Relaxed structures from a DFT study of a regular O atom near the interface of amorphous SiO2 on amorphous InGaZnO4

They can include metastable forms and reference structures, such as a clean host or a free molecule. Learned potentials proposed many of the starting structures, and made any amorphous part.

A reaction's end (Ga20HIn20O150Si35Zn20, charge +1), relaxed in r2SCAN:
246
Lattice="11 0 0 0 11 0 0 0 26.3236" pbc="T T T"
O 4.792 10.29 -0.001
O 6.921 4.535 0.09
Si 9.317 10.058 0.083
O 7.626 9.95 0.172
O 9.758 0.553 0.306
O 6.73 1.879 0.397
O 4.635 3.766 0.456
O 1.546 7.502 0.514
Zn 8.833 2.121 0.64
Ga 6.293 0.146 0.738
O 2.214 2.555 0.75
Zn 0.44 5.84 0.738
O 2.156 10.494 0.807
In 5.378 5.791 0.919
O 9.527 6.085 1.034
O 6.591 7.484 1.145
O 9.989 9.064 1.202
In 8.573 7.622 1.917
Ga 0.914 8.713 1.951
Zn 2.956 3.921 2.058
In 1.929 1.023 2.223
O 9.035 3.236 2.179
O 1.047 4.74 2.267
O 6.062 10.774 2.493
O 4.292 5.389 2.667
O 2.718 8.462 2.833
Zn 4.638 9.373 2.751
Ga 10.668 3.607 2.905
O 5.988 2.848 3.142
O 10.966 7.469 3.103
O 0.752 10.254 3.134
O 0.422 1.996 3.297
O 3.529 10.933 3.343
O 3.123 2.54 3.467
Zn 7.849 2.504 3.499
O 8.146 8.559 3.702
Ga 5.56 4.513 3.792
Zn 3.655 6.991 3.757
O 7.014 5.635 3.923
Zn 7.405 10.304 3.895
In 5.044 1.215 4.027
Zn 0.76 5.906 4.01
O 8.558 0.838 4.239
Ga 2.254 9.855 4.168
O 5.134 8.2 4.274
O 10.334 4.51 4.535
In 10.644 0.613 4.67
In 9.952 8.182 4.802
O 2.43 6.128 4.944
Zn 6.825 7.399 4.914
Ga 2.568 2.216 5.21
O 6.148 10.882 5.287
O 1.758 0.563 5.395
O 4.767 4.579 5.449
In 8.374 4.939 5.42
O 7.28 3.136 5.557
O 2.67 9.008 5.709
O 10.607 9.834 5.764
O 4.272 1.9 5.93
O 8.598 6.96 5.866
Zn 5.021 9.307 5.988
O 0.203 6.981 6.087
O 10.114 1.854 6.324
O 1.867 3.57 6.289
Ga 3.168 4.987 6.303
In 7.935 1.244 6.379
Zn 10.868 3.649 6.377
Ga 1.901 7.531 6.522
Ga 5.628 3.498 6.74
O 6.217 7.935 6.947
O 9.449 4.771 7.303
In 2.003 10.487 7.261
O 3.036 6.403 7.45
O 8.188 10.483 7.442
Ga 10.013 6.62 7.508
O 6.143 1.825 7.621
O 6.609 4.907 7.633
Zn 10.054 9.816 7.641
O 4.244 10.144 7.587
Ga 4.513 0.963 7.686
O 4.009 3.911 7.905
Ga 7.525 8.823 7.889
O 2.744 1.274 8.192
O 1.558 8.613 8.162
O 9.225 8.116 8.287
Zn 10.36 1.651 8.366
Zn 5.658 6.601 8.365
O 8.492 2.221 8.46
Ga 2.393 3.042 8.453
O 0.324 10.992 8.468
Ga 7.96 4.03 8.611
O 0.552 3.25 8.744
O 0.372 6.145 8.768
Ga 6.819 1.473 9.423
In 2.282 6.967 9.402
O 4.349 7.633 9.491
O 6.846 9.099 9.595
O 5.029 0.718 9.694
Ga 10.771 4.675 9.662
In 4.763 9.612 9.754
O 6.62 3.307 9.925
Zn 4.835 4.112 9.851
O 8.938 4.912 9.93
Zn 0.917 9.658 9.983
O 3.124 3.043 10.245
O 6.267 6.097 10.413
O 3.471 5.563 10.582
O 2.836 10.126 10.731
O 10.306 10.345 10.85
O 7.668 0.706 10.865
In 8.36 9.636 10.902
In 3.131 1.133 10.971
O 1.373 8.014 11.073
Ga 7.915 5.856 11.212
O 0.529 4.985 11.322
Ga 4.769 6.739 11.309
O 9.761 2.538 11.408
Zn 2.354 4.272 11.53
O 8.949 7.314 11.654
Ga 10.566 0.915 11.813
In 7.732 2.676 11.814
O 1.263 1.621 11.958
O 4.76 8.513 12.024
O 5.699 2.523 12.348
In 0.123 6.922 12.332
Zn 10.567 3.85 12.607
O 7.597 4.661 12.584
In 2.687 8.944 12.704
O 7.567 9.488 12.824
O 3.59 1.119 13.053
O 4.557 5.739 13.075
O 9.915 0.078 13.398
O 2.171 6.883 13.372
Si 5.095 1.546 13.53
O 2.445 4.181 13.463
Zn 8.5 7.909 13.544
Ga 5.75 9.211 13.511
O 10.222 5.516 13.636
O 5.92 0.147 13.654
Zn 7.9 0.224 13.708
O 10.396 8.409 13.678
O 1.364 10.183 13.729
In 5.94 4.232 13.884
Si 3.099 5.644 13.881
In 1.889 2.039 13.988
O 8.206 2.122 14.006
O 10.849 2.707 14.14
Si 10.831 9.905 14.116
O 6.63 7.769 14.397
O 4.063 9.231 14.482
O 5.075 2.543 14.777
Si 9.455 2.568 14.967
Si 9.745 5.472 15.177
O 8.642 6.663 15.41
O 9.085 4.046 15.54
O 6.339 5.309 15.53
O 3.382 5.683 15.479
Si 6.986 6.74 15.614
O 10.387 10.048 15.687
O 2.044 2.016 15.982
Si 4.037 9.693 16.049
O 0.033 5.712 16.119
O 9.711 1.571 16.214
O 5.371 10.578 16.268
O 7.896 10.767 16.402
O 2.734 10.526 16.492
Si 9.498 0.02 16.612
O 4.395 3.76 17.013
Si 3.582 5.13 16.985
O 6.634 7.406 17.044
Si 2.452 1.003 17.134
O 4.19 8.447 17.052
Si 6.521 0.187 17.192
O 6.316 1.787 17.326
O 2.089 4.906 17.63
Si 0.585 5.503 17.602
Si 4.97 2.536 17.86
Si 5.233 7.514 17.852
O 3.783 1.443 17.978
O 4.417 6.126 17.964
O 9.896 10.761 18.15
O 1.28 0.896 18.259
O 0.617 6.976 18.29
O 10.571 4.556 18.463
O 6.521 10.562 18.692
Si 10.903 0.664 19.039
O 10.091 2.05 19.308
O 5.398 3.123 19.324
O 5.697 8.126 19.296
O 2.648 8.25 19.528
Si 10.362 3.569 19.715
Si 1.287 7.394 19.675
Si 5.897 9.65 19.859
O 4.388 10.082 20.303
O 0.184 10.937 20.45
O 1.717 6.029 20.465
O 0.732 3.545 20.581
Si 4.874 3.861 20.63
O 0.265 8.272 20.566
O 3.256 3.783 20.694
O 5.204 5.451 20.698
O 9.23 4.117 20.763
Si 3.367 8.95 20.812
Si 1.901 4.536 20.954
O 6.755 9.769 21.22
Si 0.616 9.669 21.337
O 4.081 7.765 21.686
O 2.204 9.665 21.675
O 5.423 3.139 21.948
Si 4.957 6.442 21.951
Si 8.977 3.961 22.348
O 6.423 6.839 22.461
O 7.899 2.826 22.679
O 1.687 4.712 22.658
O 10.852 9.701 22.739
O 8.86 7.972 22.84
Si 6.795 10.334 22.757
O 6.15 0.821 22.891
H 0.75 4.325 22.873
Si 6.36 2.406 23.019
O 10.418 3.627 23.097
O 8.529 5.361 23.065
O 4.156 5.525 23.076
O 8.379 10.553 23.079
Si 7.808 6.83 23.25
Si 9.44 9.392 23.415
O 6.125 9.313 23.792
Si 2.836 5.096 23.883
O 5.927 2.946 24.487
O 2.301 6.404 24.65
Si 10.612 3.43 24.746
O 2.904 3.713 24.701
O 0.75 2.307 24.905
O 7.541 6.881 24.854
O 9.681 9.321 25.002
O 3.051 0.96 25.122
O 2.826 9.112 25.07
O 9.131 3.169 25.333
O 10.981 4.897 25.336
Si 2.284 2.374 25.469
In 6.158 8.465 25.632
In 8.704 5.276 25.706
Si 2.727 7.601 25.692
Si 3.185 10.499 25.889
Si 5.991 3.218 26.087
O 4.28 7.237 26.112

A reaction's end (Ga20HIn20O150Si35Zn20, charge +1), relaxed in HSE06:
246
Lattice="11 0 0 0 11 0 0 0 26.3236" pbc="T T T"
O 6.909 4.542 0.082
Si 9.307 10.059 0.068
O 7.618 9.946 0.17
O 9.74 0.551 0.284
O 6.715 1.884 0.396
O 4.634 3.774 0.435
O 1.547 7.514 0.515
Zn 8.825 2.126 0.609
Ga 6.279 0.146 0.722
O 2.213 2.55 0.743
Zn 0.412 5.861 0.74
O 2.192 10.514 0.809
In 5.355 5.787 0.9
O 9.499 6.104 1.041
O 6.583 7.466 1.101
O 9.976 9.068 1.187
In 8.542 7.657 1.875
Ga 0.922 8.709 1.963
Zn 2.931 3.918 2.067
In 1.928 1.023 2.221
O 9.034 3.217 2.171
O 1.022 4.735 2.258
O 6.04 10.768 2.473
O 4.293 5.384 2.658
O 2.716 8.469 2.845
Zn 4.618 9.383 2.776
Ga 10.658 3.595 2.9
O 10.98 7.474 3.106
O 0.756 10.258 3.114
O 5.966 2.834 3.171
O 0.407 1.981 3.283
O 3.513 10.94 3.369
O 3.093 2.533 3.468
Zn 7.834 2.505 3.484
O 8.139 8.562 3.669
Ga 5.537 4.503 3.801
Zn 3.642 6.988 3.764
O 6.992 5.609 3.936
Zn 7.396 10.313 3.877
In 5.03 1.206 4.037
Zn 0.752 5.897 4.005
O 8.542 0.848 4.245
Ga 2.232 9.862 4.178
O 5.124 8.193 4.284
O 10.321 4.499 4.526
In 10.625 0.619 4.66
In 9.933 8.166 4.776
O 2.418 6.123 4.95
Zn 6.821 7.39 4.888
Ga 2.55 2.199 5.21
O 6.136 10.877 5.272
O 1.727 0.554 5.4
In 8.376 4.94 5.406
O 4.743 4.565 5.457
O 7.277 3.152 5.575
O 2.631 9.009 5.716
O 10.56 9.831 5.709
O 8.585 6.954 5.827
O 4.25 1.882 5.92
Zn 5.034 9.306 5.996
O 0.185 6.997 6.088
O 10.101 1.851 6.318
O 1.852 3.562 6.274
Ga 3.144 4.976 6.308
In 7.93 1.263 6.377
Zn 10.854 3.646 6.374
Ga 1.883 7.529 6.53
Ga 5.625 3.513 6.748
O 6.226 7.95 6.969
O 9.434 4.789 7.294
In 1.993 10.482 7.265
O 8.18 10.505 7.428
O 2.992 6.385 7.457
Ga 10.01 6.624 7.507
O 6.12 1.834 7.612
Zn 10.042 9.82 7.589
O 4.232 10.15 7.582
Ga 4.492 0.97 7.67
O 6.586 4.905 7.661
O 3.981 3.892 7.905
Ga 7.525 8.854 7.895
O 2.726 1.267 8.167
O 1.565 8.615 8.174
O 9.215 8.124 8.252
Zn 10.346 1.647 8.362
O 8.472 2.231 8.45
Zn 5.691 6.627 8.395
Ga 2.376 3.022 8.463
O 0.305 10.976 8.455
Ga 7.949 4.032 8.611
O 0.54 3.255 8.74
O 0.36 6.156 8.776
Ga 6.784 1.498 9.412
In 2.283 6.972 9.405
O 4.343 7.644 9.504
O 6.843 9.142 9.596
O 5.008 0.722 9.683
Ga 10.77 4.682 9.661
In 4.744 9.623 9.729
Zn 4.808 4.09 9.834
O 6.605 3.317 9.93
O 8.938 4.892 9.931
Zn 0.901 9.65 9.995
O 3.099 3.018 10.254
O 6.293 6.144 10.423
O 3.489 5.56 10.572
O 2.844 10.129 10.748
O 7.647 0.738 10.839
In 8.333 9.713 10.902
O 10.291 10.362 10.864
In 3.138 1.125 11.016
O 1.375 8 11.084
Ga 7.928 5.845 11.216
O 0.527 4.976 11.322
Ga 4.778 6.74 11.309
O 9.765 2.509 11.446
Zn 2.358 4.286 11.527
O 8.977 7.274 11.674
In 7.74 2.664 11.818
Ga 10.583 0.902 11.867
O 1.279 1.595 12.006
O 4.751 8.495 12.052
In 0.119 6.911 12.341
O 5.723 2.51 12.358
Zn 10.569 3.84 12.618
O 7.596 4.64 12.573
In 2.693 8.916 12.714
O 7.566 9.497 12.812
O 3.61 1.146 13.079
O 4.568 5.723 13.073
O 9.931 0.046 13.432
O 2.188 6.866 13.371
Si 5.122 1.55 13.546
O 2.463 4.178 13.462
Zn 8.506 7.912 13.525
Ga 5.756 9.206 13.519
O 5.932 0.144 13.675
O 10.239 5.5 13.651
O 10.399 8.384 13.699
O 1.374 10.126 13.745
Zn 7.911 0.207 13.772
In 5.96 4.237 13.884
Si 3.118 5.636 13.884
In 1.917 2.073 14.011
O 8.238 2.107 14.017
Si 10.845 9.871 14.143
O 10.871 2.697 14.155
O 6.67 7.787 14.416
O 4.084 9.231 14.499
O 5.12 2.556 14.781
Si 9.48 2.554 14.98
Si 9.763 5.458 15.189
O 8.663 6.644 15.426
O 6.353 5.323 15.514
O 3.399 5.67 15.479
O 9.111 4.029 15.555
Si 7.016 6.741 15.621
O 10.396 10.021 15.711
O 2.07 1.994 15.994
O 0.051 5.704 16.125
Si 4.063 9.69 16.063
O 9.74 1.551 16.219
O 5.391 10.58 16.287
O 7.913 10.777 16.421
O 2.762 10.514 16.515
Si 9.518 0.008 16.629
O 4.399 3.756 17.028
Si 3.6 5.132 16.99
O 6.665 7.395 17.054
O 4.224 8.441 17.057
Si 6.536 0.191 17.212
Si 2.473 0.99 17.15
O 6.324 1.787 17.35
O 2.108 4.931 17.636
Si 0.599 5.509 17.607
Si 4.977 2.536 17.876
Si 5.264 7.508 17.854
O 3.795 1.442 17.995
O 4.445 6.123 17.959
O 9.916 10.754 18.165
O 1.3 0.879 18.268
O 0.608 6.981 18.293
O 10.595 4.553 18.464
O 6.536 10.561 18.704
Si 10.924 0.66 19.047
O 10.117 2.047 19.3
O 5.399 3.126 19.337
O 5.721 8.121 19.296
O 2.642 8.244 19.528
Si 10.376 3.564 19.709
Si 1.276 7.4 19.676
Si 5.907 9.643 19.861
O 4.395 10.064 20.297
O 1.69 6.035 20.468
O 0.201 10.947 20.463
O 0.738 3.546 20.587
Si 4.874 3.86 20.641
O 0.262 8.287 20.562
O 3.256 3.812 20.691
O 9.232 4.103 20.741
O 5.229 5.441 20.72
Si 3.37 8.939 20.807
Si 1.896 4.548 20.954
O 6.76 9.772 21.219
Si 0.627 9.673 21.341
O 4.078 7.752 21.674
O 2.214 9.658 21.673
O 5.398 3.118 21.954
Si 4.96 6.44 21.959
Si 8.973 3.968 22.325
O 6.413 6.858 22.478
O 7.889 2.842 22.659
O 1.686 4.726 22.656
O 10.866 9.697 22.743
O 8.864 7.979 22.822
Si 6.813 10.338 22.75
O 6.167 0.821 22.89
H 0.756 4.345 22.869
Si 6.361 2.405 23.014
O 8.523 5.374 23.009
O 10.408 3.647 23.087
O 4.151 5.532 23.081
O 8.397 10.558 23.055
Si 7.817 6.834 23.231
Si 9.446 9.393 23.402
O 6.154 9.32 23.79
Si 2.83 5.108 23.885
O 5.936 2.941 24.482
O 2.296 6.414 24.65
Si 10.595 3.462 24.732
O 2.886 3.726 24.701
O 7.565 6.878 24.835
O 0.731 2.341 24.909
O 9.666 9.322 24.989
O 3.021 0.971 25.099
O 2.814 9.123 25.068
O 9.118 3.199 25.32
O 10.947 4.927 25.328
Si 2.266 2.384 25.463
In 6.158 8.462 25.611
In 8.69 5.29 25.719
Si 2.72 7.614 25.688
Si 3.185 10.516 25.87
Si 5.988 3.222 26.078
O 4.271 7.247 26.104
O 4.796 10.311 26.271
